Relaxed point defects in ZnAl2GeN4 (I-42m)

Each is one defect in a periodic cell, named by the atoms that it adds and removes. Nearby atoms may have rearranged, and its site needn't be the most stable one. Unless it was free, the lattice is the bulk crystal's, which may come from another functional.

One N vacancy (Al20Ge10N39Zn10, charge -3), relaxed in r2SCAN+rVV10:
79
Lattice="-4.4543 0 8.71 -8.9087 4.4543 0 -6.6815 -6.6815 -4.355" pbc="T T T"
Zn -6.642 -6.629 -4.292
N -7.879 -5.476 -3.183
N -9.98 -3.394 -3.211
Al -6.472 -4.511 -2.209
Al -11.181 -4.411 -2.17
Al -8.899 -2.254 -2.177
Al -11.144 -0.006 -2.163
Al -13.614 -2.059 -2.108
N -7.692 -3.306 -1.183
N -12.237 -3.209 -1.166
N -7.734 1.154 -1.164
N -10.122 -5.606 -1.146
N -10.071 -1.187 -1.144
N -5.628 -1.183 -1.143
N -12.134 1.215 -1.136
Ge -15.287 -2.237 -0.098
Zn -13.551 -0.094 -0.131
Zn -8.859 -4.489 -0.009
Zn -13.375 -4.42 -0.002
Ge -6.663 -2.265 -0.014
Ge -11.161 -2.214 -0.009
Zn -8.913 0 0.009
Zn -4.452 -0.02 0.028
Ge -11.115 2.245 0.014
Ge -6.705 2.216 0.007
N -10.084 -3.277 1.124
N -16.598 -1.229 1.096
N -7.72 -1.19 1.13
N -5.635 1.172 1.148
N -7.742 3.237 1.128
N -5.625 -3.233 1.184
N -12.167 -1.173 1.158
N -3.268 -1.178 1.162
N -10.073 1.189 1.154
N -14.519 -3.395 1.273
Al -17.778 -2.232 2.138
Al -15.574 -0.041 2.118
Al -11.124 -4.451 2.177
Al -13.376 -2.24 2.157
Al -8.9 -2.241 2.164
Al -4.441 -2.223 2.192
Al -11.136 0.01 2.165
Al -6.686 -0.004 2.176
Al -2.217 0.012 2.214
Al -8.918 2.278 2.223
N -9.93 -5.502 3.179
N -16.785 -3.434 3.213
N -12.315 -3.417 3.217
N -7.847 -3.432 3.184
N -14.412 -1.059 3.209
N -9.935 -1.029 3.182
N -5.497 -1.038 3.221
N -12.325 1.028 3.222
N -7.859 1.041 3.212
N -10.032 3.382 3.241
Zn -11.147 -2.201 4.307
Zn -6.688 -2.246 4.338
Ge -13.377 -4.464 4.373
Ge -8.907 -4.469 4.37
Zn -15.615 -2.229 4.352
Ge -13.382 -0.013 4.354
Ge -8.898 -0.005 4.358
Ge -4.451 0.013 4.365
Zn -11.141 2.229 4.361
N -9.928 -3.291 5.401
N -12.327 -1.058 5.494
N -16.742 -1.047 5.498
N -7.834 -1.038 5.504
N -9.97 1.014 5.505
N -14.409 1.05 5.506
N -5.497 1.054 5.505
N -12.325 3.402 5.51
Al -8.889 -2.235 6.538
Al -11.142 -0.027 6.527
Al -6.666 0.01 6.547
Al -13.365 2.233 6.545
Al -8.921 2.181 6.564
N -5.606 -1.15 7.585
N -7.739 1.139 7.593

One N vacancy (Al20Ge10N39Zn10, charge -1), loosely relaxed in r2SCAN+rVV10:
79
Lattice="-4.4543 0 8.71 -8.9087 4.4543 0 -6.6815 -6.6815 -4.355" pbc="T T T"
Zn -15.597 -2.227 -4.336
N -7.852 -5.5 -3.195
N -9.958 -3.412 -3.207
Al -6.533 -4.486 -2.268
Al -13.405 -2.081 -2.262
Al -11.162 -4.432 -2.171
Al -8.884 -2.258 -2.178
Al -11.122 0.001 -2.185
N -7.667 -3.332 -1.177
N -12.243 -3.214 -1.179
N -10.069 -1.192 -1.153
N -10.106 -5.622 -1.144
N -5.622 -1.179 -1.14
N -12.197 1.153 -1.142
N -7.732 1.174 -1.138
Zn -13.584 -0.231 -0.125
Zn -8.884 -4.476 0.003
Zn -13.381 -4.435 0.004
Ge -6.665 -2.252 -0.018
Ge -11.151 -2.221 -0.02
Zn -8.914 0.001 0.006
Zn -4.447 -0.02 0.04
Ge -11.149 2.211 0.001
Ge -6.695 2.216 0.027
Ge -15.458 -2.119 0.158
N -10.098 -3.274 1.123
N -5.618 -3.308 1.107
N -12.208 -1.178 1.109
N -7.718 -1.192 1.123
N -16.728 -1.176 1.247
N -3.251 -1.187 1.175
N -10.079 1.198 1.156
N -5.638 1.172 1.16
N -7.732 3.281 1.156
N -14.534 -3.389 1.26
Al -11.152 0.007 2.148
Al -11.135 -4.454 2.175
Al -4.448 -2.25 2.164
Al -17.852 -2.246 2.216
Al -13.368 -2.25 2.171
Al -8.912 -2.224 2.153
Al -15.596 -0.011 2.168
Al -6.687 -0.012 2.177
Al -2.193 0.014 2.218
Al -8.905 2.265 2.215
N -9.978 -5.495 3.233
N -16.789 -3.436 3.233
N -12.31 -3.414 3.221
N -7.851 -3.381 3.187
N -5.495 -1.058 3.198
N -14.387 -1.04 3.198
N -9.955 -1.028 3.171
N -7.86 1.042 3.208
N -12.302 1.053 3.216
N -9.88 3.486 3.267
Ge -8.892 -4.431 4.333
Zn -15.562 -2.243 4.317
Zn -11.141 -2.195 4.316
Zn -6.679 -2.226 4.348
Ge -8.913 -0.002 4.347
Ge -13.357 -4.465 4.37
Ge -13.355 0.001 4.354
Ge -4.455 -0.004 4.353
Zn -11.093 2.266 4.353
N -9.924 -3.313 5.419
N -16.686 -1.022 5.415
N -12.315 -1.053 5.502
N -7.847 -1.034 5.494
N -9.968 1.025 5.501
N -5.5 1.047 5.494
N -14.4 1.053 5.495
N -12.325 3.396 5.502
Al -8.888 -2.22 6.528
Al -11.139 -0.011 6.539
Al -6.675 0.004 6.539
Al -13.365 2.223 6.536
Al -8.927 2.172 6.578
N -5.639 -1.19 7.569
N -7.726 1.141 7.609

One N vacancy (Al20Ge10N39Zn10, charge +2, atomic moments summing to 0.5 μB), relaxed in r2SCAN+rVV10:
79
Lattice="-4.4543 0 8.71 -8.9087 4.4543 0 -6.6815 -6.6815 -4.355" pbc="T T T"
N -7.86 -5.51 -3.221
N -9.954 -3.414 -3.21
Al -6.841 -4.285 -2.32
Al -13.19 -2.388 -2.318
Al -11.11 -4.49 -2.179
Al -8.936 -2.201 -2.183
Al -11.127 0.012 -2.169
N -10.078 -5.648 -1.135
N -12.159 -3.303 -1.124
N -7.757 -3.255 -1.125
N -10.101 -1.174 -1.138
N -5.637 -1.182 -1.145
N -12.188 1.178 -1.139
N -7.732 1.174 -1.15
Zn -8.93 -4.457 0.009
Ge -11.117 -2.232 0.008
Ge -6.686 -2.206 0.002
Zn -8.905 0 0.001
Zn -4.457 -0.009 0.002
Ge -11.12 2.236 0.008
Ge -6.671 2.198 -0.023
Ge -15.625 -2.27 0.067
Zn -13.264 0.096 0.11
N -14.52 -3.282 1.15
N -5.641 -3.284 1.128
N -16.638 -1.167 1.149
N -12.189 -1.187 1.133
N -7.729 -1.182 1.148
N -3.268 -1.181 1.147
N -10.082 1.18 1.149
N -5.632 1.178 1.144
N -7.729 3.271 1.135
N -10.088 -3.275 1.153
Al -11.137 -4.46 2.175
Al -17.829 -2.241 2.183
Al -13.354 -2.225 2.193
Al -8.904 -2.23 2.181
Al -4.452 -2.215 2.187
Al -15.588 0.006 2.193
Al -11.12 0.002 2.188
Al -6.681 -0.004 2.18
Al -2.233 0.003 2.175
Al -8.89 2.209 2.175
N -9.952 -5.504 3.212
N -16.765 -3.407 3.212
N -12.309 -3.409 3.217
N -7.862 -3.412 3.221
N -9.952 -1.055 3.215
N -14.406 -1.042 3.212
N -5.503 -1.048 3.211
N -12.312 1.048 3.204
N -7.858 1.042 3.215
N -9.918 3.433 3.194
Ge -13.382 -4.453 4.33
Ge -8.91 -4.459 4.343
Zn -15.565 -2.235 4.332
Zn -11.14 -2.205 4.34
Zn -6.68 -2.224 4.355
Ge -13.36 0.008 4.358
Ge -8.903 -0.005 4.356
Ge -4.455 -0.009 4.359
Zn -11.142 2.216 4.363
Zn -6.675 2.196 4.362
N -9.942 -3.423 5.517
N -12.317 -1.05 5.497
N -7.862 -1.053 5.499
N -16.777 -1.039 5.513
N -14.413 1.045 5.498
N -9.956 1.047 5.49
N -5.496 1.038 5.503
N -12.307 3.399 5.493
Al -8.902 -2.214 6.542
Al -11.137 -0.003 6.526
Al -6.679 -0.009 6.527
Al -13.364 2.223 6.527
Al -8.918 2.208 6.535
N -5.633 -1.186 7.564
N -7.734 1.169 7.561
Zn -4.453 -0.007 8.687

One N vacancy (Al20Ge10N39Zn10, charge -2, atomic moments summing to 0.5 μB), relaxed in r2SCAN+rVV10:
79
Lattice="-4.4543 0 8.71 -8.9087 4.4543 0 -6.6815 -6.6815 -4.355" pbc="T T T"
Zn -6.646 -6.638 -4.319
N -7.841 -5.477 -3.164
N -9.969 -3.402 -3.206
Al -6.491 -4.454 -2.18
Al -11.173 -4.418 -2.167
Al -8.904 -2.245 -2.174
Al -11.146 0 -2.168
Al -13.562 -2.077 -2.073
N -7.701 -3.291 -1.17
N -12.235 -3.224 -1.156
N -12.131 1.229 -1.15
N -10.111 -5.611 -1.145
N -10.083 -1.186 -1.145
N -5.628 -1.181 -1.142
N -7.734 1.173 -1.146
Zn -13.516 -0.052 -0.186
Ge -15.372 -2.319 -0.104
Zn -8.858 -4.486 -0.006
Zn -13.373 -4.434 0.011
Ge -6.661 -2.258 -0.009
Ge -11.166 -2.216 -0.008
Zn -8.911 -0.005 0.002
Zn -4.457 -0.015 0.03
Ge -11.116 2.25 0.007
Ge -6.706 2.237 0.023
N -10.086 -3.272 1.124
N -16.574 -1.235 1.088
N -12.216 -1.171 1.13
N -7.715 -1.189 1.132
N -10.083 1.178 1.14
N -5.614 -3.268 1.155
N -3.267 -1.177 1.158
N -5.64 1.182 1.152
N -7.747 3.268 1.158
N -14.529 -3.385 1.273
Al -17.771 -2.234 2.138
Al -15.573 -0.037 2.129
Al -11.121 -4.454 2.175
Al -13.376 -2.252 2.178
Al -8.901 -2.234 2.161
Al -4.442 -2.232 2.18
Al -11.155 0.003 2.151
Al -6.685 -0.001 2.177
Al -2.215 0.009 2.209
Al -8.928 2.248 2.204
N -9.922 -5.502 3.18
N -16.785 -3.428 3.224
N -12.307 -3.421 3.222
N -7.841 -3.423 3.178
N -14.414 -1.061 3.216
N -9.948 -1.026 3.175
N -5.495 -1.043 3.21
N -12.328 1.026 3.214
N -7.862 1.043 3.211
N -10.04 3.35 3.228
Zn -11.145 -2.196 4.312
Zn -6.683 -2.237 4.339
Ge -13.355 -4.465 4.385
Ge -8.895 -4.457 4.353
Zn -15.613 -2.23 4.363
Ge -13.379 -0.009 4.354
Ge -8.908 0 4.351
Ge -4.449 0.006 4.358
Zn -11.151 2.208 4.37
N -9.925 -3.304 5.4
N -12.325 -1.051 5.5
N -16.761 -1.047 5.502
N -7.84 -1.032 5.494
N -9.964 1.018 5.515
N -5.493 1.049 5.503
N -14.409 1.05 5.503
N -12.319 3.404 5.505
Al -8.889 -2.224 6.53
Al -11.144 -0.015 6.54
Al -6.667 0.009 6.544
Al -13.364 2.235 6.542
Al -8.919 2.18 6.584
N -5.605 -1.149 7.581
N -7.724 1.141 7.61

One interstitial N atom (Al20Ge10N41Zn10, charge +1), loosely relaxed in r2SCAN+rVV10:
81
Lattice="-4.4543 0 8.71 -8.9087 4.4543 0 -6.6815 -6.6815 -4.355" pbc="T T T"
N -7.851 -5.495 -3.234
N -9.978 -3.423 -3.245
Al -11.155 -4.464 -2.211
Al -6.668 -4.461 -2.205
Al -8.943 -2.291 -2.169
Al -13.356 -2.229 -2.199
Al -11.179 -0.005 -2.147
N -10.102 -5.636 -1.174
N -12.187 -3.287 -1.169
N -7.759 -3.325 -1.179
N -14.531 -1.182 -1.165
N -10.1 -1.197 -1.163
N -5.638 -1.186 -1.17
N -12.195 1.188 -1.124
Ge -6.746 -2.232 -0.088
Zn -8.889 -0.001 -0.072
Zn -4.477 0.069 -0.093
Zn -13.36 -4.451 -0.009
Zn -8.914 -4.487 -0.014
Ge -11.133 -2.262 -0.023
Ge -15.573 -2.213 -0.021
Zn -13.361 -0.001 0.007
Ge -11.126 2.235 -0.008
Ge -6.689 2.245 -0.036
N -14.531 -3.255 1.13
N -10.075 -3.295 1.119
N -5.711 -3.263 1.063
N -16.627 -1.188 1.131
N -12.157 -1.201 1.123
N -7.734 -1.18 1.096
N -3.277 -1.087 1.063
N -10.012 1.193 1.087
N -5.657 1.182 1.104
N -7.722 3.29 1.115
Al -4.687 -1.977 1.915
Al -8.868 -2.271 2.139
Al -10.989 -0.075 2.069
Al -6.747 0.049 2.139
Al -8.895 2.25 2.149
Al -11.133 -4.453 2.162
Al -17.823 -2.211 2.159
Al -13.336 -2.222 2.169
Al -15.583 0.004 2.157
Al -2.227 0.029 2.15
N -12.385 1.246 2.442
N -9.953 -5.497 3.192
N -16.772 -3.402 3.17
N -12.303 -3.401 3.201
N -7.84 -3.429 3.197
N -9.871 -1.103 3.177
N -14.376 -1.016 3.207
N -5.573 -0.99 3.185
N -7.882 1.077 3.204
N -9.965 3.415 3.187
N -12.029 0.664 3.545
Zn -11.135 -6.673 4.331
Ge -8.903 -4.457 4.34
Ge -13.351 -4.448 4.336
Zn -15.605 -2.236 4.331
Zn -11.111 -2.224 4.326
Zn -6.695 -2.228 4.328
Ge -8.886 -0.022 4.33
Ge -4.473 0.017 4.319
Ge -13.464 -0.115 4.546
Zn -11.009 2.326 4.476
N -9.942 -3.408 5.484
N -7.849 -1.05 5.493
N -16.763 -1.049 5.483
N -9.934 1.026 5.49
N -5.497 1.049 5.483
N -14.459 1.061 5.533
N -12.333 3.405 5.455
N -12.315 -1.126 5.562
Al -8.901 -2.23 6.519
Al -11.132 -0.009 6.52
Al -6.673 0.004 6.516
Al -13.373 2.242 6.525
Al -8.883 2.242 6.515
N -12.173 1.193 7.517
N -7.709 1.204 7.529
N -5.633 -1.171 7.551

One interstitial N atom (Al20Ge10N41Zn10, charge +3), loosely relaxed in r2SCAN+rVV10:
81
Lattice="-4.4543 0 8.71 -8.9087 4.4543 0 -6.6815 -6.6815 -4.355" pbc="T T T"
N -7.906 -5.498 -3.234
N -9.98 -3.413 -3.22
Al -6.947 -4.189 -2.396
Al -13.034 -2.481 -2.435
Al -11.091 -4.535 -2.18
Al -8.986 -2.174 -2.188
Al -11.133 0.035 -2.183
N -5.661 -1.181 -1.15
N -12.181 1.215 -1.151
N -7.761 1.156 -1.159
N -10.073 -5.667 -1.118
N -12.118 -3.35 -1.126
N -7.813 -3.215 -1.124
N -13.813 -1.187 -1.131
N -10.141 -1.156 -1.136
N -14.963 -1.034 -1.123
Zn -8.959 -4.437 0.004
Ge -11.121 -2.238 0.011
Ge -6.712 -2.191 0.001
Zn -8.931 -0.001 0.01
Zn -4.477 -0.027 0
Zn -0.014 0.002 0.013
Ge -6.699 2.158 -0.03
Ge -11.113 2.267 0.012
Zn -13.134 0.245 0.246
Ge -15.886 -2.462 0.262
N -5.666 -3.262 1.142
N -3.288 -1.181 1.148
N -5.641 1.168 1.144
N -7.714 3.267 1.134
N -14.561 -3.303 1.163
N -10.103 -3.269 1.165
N -16.718 -1.162 1.202
N -12.182 -1.192 1.16
N -7.75 -1.173 1.152
N -10.09 1.197 1.152
Al -11.164 -4.448 2.179
Al -13.38 -2.221 2.188
Al -8.92 -2.218 2.184
Al -4.481 -2.19 2.202
Al -15.613 0.022 2.201
Al -11.109 0.017 2.205
Al -6.697 -0.004 2.185
Al -2.261 0.004 2.163
Al -8.881 2.208 2.172
Al -17.907 -2.237 2.253
N -10.002 -5.484 3.243
N -16.796 -3.422 3.216
N -12.347 -3.402 3.208
N -7.881 -3.397 3.217
N -14.425 -1.033 3.194
N -9.961 -1.043 3.219
N -5.521 -1.034 3.225
N -12.337 1.05 3.191
N -7.87 1.046 3.219
N -9.955 3.414 3.185
Ge -13.42 -4.455 4.307
Ge -8.94 -4.43 4.337
Zn -15.553 -2.247 4.274
Zn -11.165 -2.186 4.311
Ge -13.383 0.013 4.349
Zn -6.686 2.194 4.347
Zn -6.701 -2.214 4.359
Ge -8.911 -0.003 4.361
Ge -4.474 -0.005 4.372
Zn -11.208 2.174 4.384
N -9.972 -3.393 5.503
N -12.35 -1.052 5.483
N -16.752 -1.022 5.456
N -7.872 -1.044 5.503
N -9.983 1.041 5.489
N -5.512 1.049 5.508
N -14.425 1.057 5.486
N -12.324 3.404 5.507
Al -8.926 -2.195 6.531
Al -11.166 -0.016 6.519
Al -6.687 -0.007 6.527
Al -13.382 2.221 6.528
Al -8.943 2.162 6.566
N -5.629 -1.17 7.569
N -7.755 1.148 7.563

One interstitial N atom (Al20Ge10N41Zn10, charge -3), loosely relaxed in r2SCAN+rVV10:
81
Lattice="-4.4543 0 8.71 -8.9087 4.4543 0 -6.6815 -6.6815 -4.355" pbc="T T T"
N -7.817 -5.487 -3.182
N -9.964 -3.438 -3.213
Al -11.134 -4.489 -2.18
Al -6.674 -4.427 -2.168
Al -13.327 -2.223 -2.17
Al -8.924 -2.249 -2.178
Al -11.131 -0.002 -2.226
N -12.133 1.268 -1.49
N -12.165 -3.305 -1.163
N -7.753 -3.281 -1.154
N -10.103 -1.204 -1.154
N -5.658 -1.183 -1.154
N -10.076 -5.61 -1.101
N -14.54 -1.186 -1.148
Zn -13.384 -0.007 -0.089
Zn -8.862 -4.476 0.029
Zn -13.34 -4.45 0.024
Ge -11.109 -2.292 0.018
Ge -15.573 -2.221 0.032
Ge -6.736 -2.214 0.013
Zn -8.915 0.022 -0.028
Zn -4.47 0.007 -0.017
Ge -6.698 2.226 0.004
Zn -8.943 4.42 -0.009
Ge -11.247 2.139 0.063
N -12.327 1.033 0.977
N -7.769 -1.131 1.137
N -3.248 -0.942 1.141
N -9.859 1.249 1.127
N -5.654 1.182 1.14
N -7.687 3.325 1.142
N -14.554 -3.296 1.162
N -10.017 -3.326 1.157
N -5.896 -3.242 1.212
N -12.135 -1.45 1.212
N -16.637 -1.216 1.186
Al -11.224 0.113 2.047
Al -4.348 -2.33 2.058
Al -11.124 -4.459 2.187
Al -13.363 -2.28 2.209
Al -17.835 -2.234 2.203
Al -8.909 -2.205 2.189
Al -15.635 0 2.229
Al -6.677 -0.014 2.18
Al -2.2 0.044 2.206
Al -8.845 2.271 2.184
N -9.958 -5.507 3.234
N -12.319 -3.456 3.247
N -16.772 -3.419 3.213
N -14.396 -1.051 3.225
N -5.475 -1.069 3.184
N -9.982 -1.001 3.169
N -7.816 1.081 3.224
N -9.926 3.43 3.237
N -7.899 -3.401 3.27
N -12.256 1.075 3.427
Zn -15.579 -2.244 4.344
Zn -11.145 -2.193 4.3
Ge -8.927 0.039 4.304
Ge -4.459 -0.018 4.344
Ge -13.352 -4.497 4.378
Ge -8.932 -4.45 4.391
Zn -6.661 -2.225 4.367
Ge -13.326 0.002 4.387
Zn -11.114 2.271 4.419
N -7.875 -0.982 5.44
N -10.008 -3.387 5.476
N -16.762 -1.08 5.474
N -12.315 -1.093 5.528
N -14.386 1.029 5.497
N -9.939 1.047 5.515
N -5.492 1.046 5.508
N -12.331 3.432 5.532
Al -8.925 -2.184 6.452
Al -11.14 -0.002 6.517
Al -6.686 -0.019 6.535
Al -13.398 2.233 6.544
Al -8.91 2.212 6.541
N -12.166 1.196 7.531
N -5.659 -1.186 7.571
N -7.723 1.189 7.554

One interstitial N atom (Al20Ge10N41Zn10, charge +2, atomic moments summing to 0.7 μB), loosely relaxed in r2SCAN+rVV10:
81
Lattice="-4.4543 0 8.71 -8.9087 4.4543 0 -6.6815 -6.6815 -4.355" pbc="T T T"
Zn -6.693 -6.678 -4.334
N -7.908 -5.498 -3.23
N -9.973 -3.414 -3.227
Al -13.052 -2.429 -2.392
Al -6.908 -4.25 -2.319
Al -11.092 -4.525 -2.188
Al -8.979 -2.179 -2.196
Al -11.137 0.023 -2.192
N -5.663 -1.182 -1.151
N -12.177 1.212 -1.152
N -10.077 -5.666 -1.126
N -12.106 -3.353 -1.134
N -7.822 -3.206 -1.126
N -13.841 -1.172 -1.136
N -10.131 -1.155 -1.14
N -7.752 1.162 -1.149
N -15.038 -1.051 -1.04
Zn -8.96 -4.439 0.009
Ge -11.125 -2.234 0.001
Ge -6.715 -2.198 -0.002
Zn -8.929 0.001 0.01
Zn -4.473 -0.021 -0.008
Ge -6.691 2.178 -0.021
Ge -11.117 2.258 0.008
Ge -15.848 -2.381 0.196
Zn -13.161 0.214 0.217
N -14.57 -3.28 1.144
N -5.669 -3.266 1.144
N -3.291 -1.184 1.14
N -5.642 1.163 1.142
N -10.105 -3.263 1.163
N -16.734 -1.165 1.221
N -12.174 -1.188 1.161
N -7.745 -1.173 1.153
N -10.089 1.196 1.151
N -7.706 3.277 1.152
Al -11.16 -4.45 2.177
Al -17.901 -2.239 2.243
Al -13.378 -2.222 2.176
Al -8.92 -2.216 2.185
Al -4.479 -2.199 2.195
Al -15.624 0.018 2.203
Al -11.113 0.015 2.202
Al -6.695 -0.002 2.189
Al -2.257 -0.007 2.168
Al -8.892 2.218 2.182
N -10.003 -5.489 3.241
N -16.794 -3.424 3.208
N -12.342 -3.404 3.201
N -7.888 -3.394 3.223
N -14.416 -1.032 3.181
N -9.962 -1.043 3.22
N -5.518 -1.041 3.222
N -12.34 1.045 3.191
N -7.871 1.048 3.22
N -9.983 3.388 3.199
Ge -13.409 -4.454 4.312
Ge -8.931 -4.448 4.346
Zn -15.551 -2.246 4.271
Zn -11.158 -2.205 4.323
Ge -13.386 0.01 4.345
Zn -6.686 2.21 4.344
Zn -6.7 -2.218 4.36
Ge -8.912 -0.002 4.361
Ge -4.472 -0.005 4.369
Zn -11.197 2.184 4.372
N -16.716 -1.039 5.422
N -9.976 -3.414 5.514
N -12.345 -1.047 5.48
N -7.876 -1.049 5.505
N -9.978 1.041 5.49
N -14.421 1.057 5.491
N -5.514 1.05 5.502
N -12.333 3.399 5.506
Al -8.93 -2.21 6.534
Al -11.163 -0.011 6.518
Al -6.688 -0.006 6.524
Al -13.379 2.222 6.534
Al -8.937 2.184 6.547
N -5.631 -1.168 7.571
N -7.751 1.159 7.554

One interstitial Zn atom (Al20Ge10N40Zn11, charge +1, atomic moments summing to 0.7 μB), loosely relaxed in r2SCAN+rVV10:
81
Lattice="-4.4543 0 8.71 -8.9087 4.4543 0 -6.6815 -6.6815 -4.355" pbc="T T T"
N -7.889 -5.528 -3.211
N -9.96 -3.408 -3.213
Al -11.133 -4.466 -2.177
Al -6.743 -4.461 -2.213
Al -13.346 -2.293 -2.219
Al -8.91 -2.238 -2.179
Al -11.085 -0.006 -2.216
N -14.613 -1.269 -1.273
N -12.113 1.249 -1.264
N -7.731 1.176 -1.159
N -10.086 -5.636 -1.14
N -12.167 -3.28 -1.135
N -7.731 -3.273 -1.141
N -10.084 -1.185 -1.146
N -5.644 -1.176 -1.141
Zn -13.377 0.001 -0.593
Zn -13.345 -4.46 0.007
Zn -8.894 -4.473 -0.009
Ge -11.077 -2.276 0.007
Ge -15.579 -2.234 0.015
Ge -6.733 -2.178 0.002
Zn -8.915 0.018 -0.015
Zn -4.467 0.008 -0.004
Ge -11.143 2.23 0.011
Ge -6.681 2.204 -0.01
Zn -8.907 4.44 0.014
N -14.54 -3.3 1.149
N -3.281 -1.165 1.144
N -10.078 1.193 1.143
N -5.635 1.176 1.147
N -7.722 3.243 1.125
N -10.033 -3.316 1.16
N -16.646 -1.199 1.151
N -7.772 -1.136 1.153
N -5.811 -3.1 1.322
N -11.995 -1.358 1.333
Zn -13.365 -0.009 1.593
Al -11.099 -4.469 2.209
Al -13.331 -2.39 2.225
Al -17.824 -2.246 2.188
Al -8.901 -2.225 2.202
Al -4.49 -2.064 2.226
Al -15.744 0.016 2.227
Al -10.973 -0.02 2.223
Al -6.704 0.029 2.186
Al -2.227 -0.006 2.193
Al -8.902 2.242 2.18
N -9.94 -5.524 3.241
N -16.769 -3.418 3.211
N -14.382 -1.031 3.168
N -12.339 1.026 3.152
N -7.864 1.078 3.222
N -9.957 3.404 3.226
N -12.289 -3.475 3.277
N -7.91 -3.396 3.289
N -9.894 -1.055 3.284
N -5.531 -0.971 3.271
Ge -13.386 -4.492 4.376
Ge -8.934 -4.47 4.403
Zn -15.6 -2.251 4.351
Zn -11.127 -2.235 4.363
Zn -6.69 -2.205 4.374
Ge -13.346 -0.001 4.395
Ge -8.872 0.034 4.386
Ge -4.45 0.043 4.393
Zn -11.134 2.242 4.359
N -9.965 -3.413 5.541
N -16.753 -1.06 5.511
N -12.309 -1.06 5.502
N -7.84 -1.008 5.515
N -14.388 1.059 5.484
N -9.974 1.051 5.497
N -5.49 1.07 5.537
N -12.319 3.404 5.499
Al -8.914 -2.169 6.495
Al -11.139 0.002 6.531
Al -13.363 2.238 6.542
Al -8.922 2.213 6.533
Al -6.665 0.013 6.556
N -5.633 -1.182 7.584
N -7.744 1.177 7.566

One interstitial Al atom (Al21Ge10N40Zn10, charge +3), relaxed in r2SCAN+rVV10:
81
Lattice="-4.4543 0 8.71 -8.9087 4.4543 0 -6.6815 -6.6815 -4.355" pbc="T T T"
Zn -15.584 -2.226 -4.351
N -7.866 -5.511 -3.212
N -9.958 -3.394 -3.216
Al -11.142 -4.454 -2.179
Al -6.72 -4.46 -2.198
Al -13.359 -2.262 -2.21
Al -8.914 -2.249 -2.152
Al -11.11 0 -2.186
N -14.592 -1.236 -1.189
N -12.132 1.229 -1.181
N -7.721 1.176 -1.152
N -10.097 -5.63 -1.145
N -12.189 -3.265 -1.132
N -7.726 -3.289 -1.119
N -10.087 -1.173 -1.127
N -5.62 -1.192 -1.125
Zn -13.374 0.005 -0.461
Zn -8.945 -4.452 -0.007
Ge -15.616 -2.256 0.002
Ge -11.122 -2.243 -0.017
Ge -6.691 -2.218 -0.016
Zn -8.869 -0.006 -0.013
Zn -4.457 0.029 -0.009
Ge -6.68 2.221 -0.005
Ge -11.104 2.256 0.003
N -14.568 -3.315 1.126
N -16.68 -1.207 1.126
N -3.253 -1.149 1.128
N -10.044 1.197 1.122
N -5.635 1.185 1.143
N -7.721 3.271 1.126
N -10.105 -3.251 1.164
N -5.615 -3.303 1.191
N -12.199 -1.165 1.192
N -7.704 -1.205 1.159
Al -13.361 -0.007 1.945
Al -11.115 -4.473 2.197
Al -13.361 -2.457 2.195
Al -17.843 -2.257 2.182
Al -8.903 -2.228 2.191
Al -4.458 -2.007 2.196
Al -15.809 -0.016 2.202
Al -10.913 0.004 2.194
Al -6.696 0.03 2.176
Al -2.218 0.019 2.186
Al -8.886 2.252 2.173
N -14.363 -1.011 3.127
N -12.358 0.998 3.122
N -9.939 -5.509 3.22
N -16.769 -3.412 3.201
N -5.534 -0.995 3.246
N -7.873 1.057 3.206
N -9.97 3.396 3.205
N -12.284 -3.453 3.26
N -7.898 -3.391 3.261
N -9.912 -1.07 3.257
Zn -6.675 2.203 4.338
Ge -13.378 -4.485 4.377
Ge -8.934 -4.465 4.391
Zn -15.624 -2.266 4.368
Zn -11.119 -2.246 4.37
Zn -6.687 -2.206 4.362
Ge -8.873 0.014 4.376
Ge -4.457 0.036 4.378
Zn -11.115 2.247 4.371
Ge -13.347 -0.008 4.487
N -9.954 -3.412 5.538
N -12.297 -1.077 5.525
N -16.75 -1.046 5.504
N -7.839 -1.028 5.507
N -9.979 1.03 5.484
N -14.408 1.065 5.501
N -5.498 1.068 5.516
N -12.326 3.389 5.477
Al -8.896 -2.189 6.508
Al -6.668 0.014 6.545
Al -8.934 2.199 6.531
Al -11.12 -0.004 6.555
Al -13.354 2.243 6.551
N -5.622 -1.168 7.569
N -7.735 1.187 7.561
